Relaxed surfaces of Bi4Se3 (R-3m)

Miller indices refer to the conventional cell with roughly a = 4.3 Å, c = 41.1 Å. A slab's termination, or an adsorbate's site, needn't be the most stable one. Unless it was free, the lattice is the bulk crystal's, which may come from another functional.

A (0001) slab with Bi2Se3 beyond the crystal's formula (Bi6Se6), relaxed in r2SCAN+D4:
12
Lattice="4.2702 0 0 -2.1351 3.6981 0 0 0 34.8978" pbc="T T F"
Se 0 0 7.21
Bi 0 2.465 8.682
Se 2.135 1.233 10.582
Bi 0 0 12.428
Se 0 2.465 13.94
Bi 2.135 1.233 16.586
Bi 0 0 18.312
Se 0 2.465 20.958
Bi 2.135 1.233 22.47
Se 0 0 24.316
Bi 0 2.465 26.216
Se 2.135 1.233 27.688

A (0001) slab with Bi2 beyond the crystal's formula (Bi6Se3), relaxed in r2SCAN+D4:
9
Lattice="4.2702 0 0 -2.1351 3.6981 0 0 0 29.8955" pbc="T T F"
Bi 0 0 7.183
Bi 0 2.465 8.912
Se 2.135 1.233 11.587
Bi 0 0 13.089
Se 0 2.465 14.948
Bi 2.135 1.233 16.807
Se 0 0 18.308
Bi 0 2.465 20.983
Bi 2.135 1.233 22.713
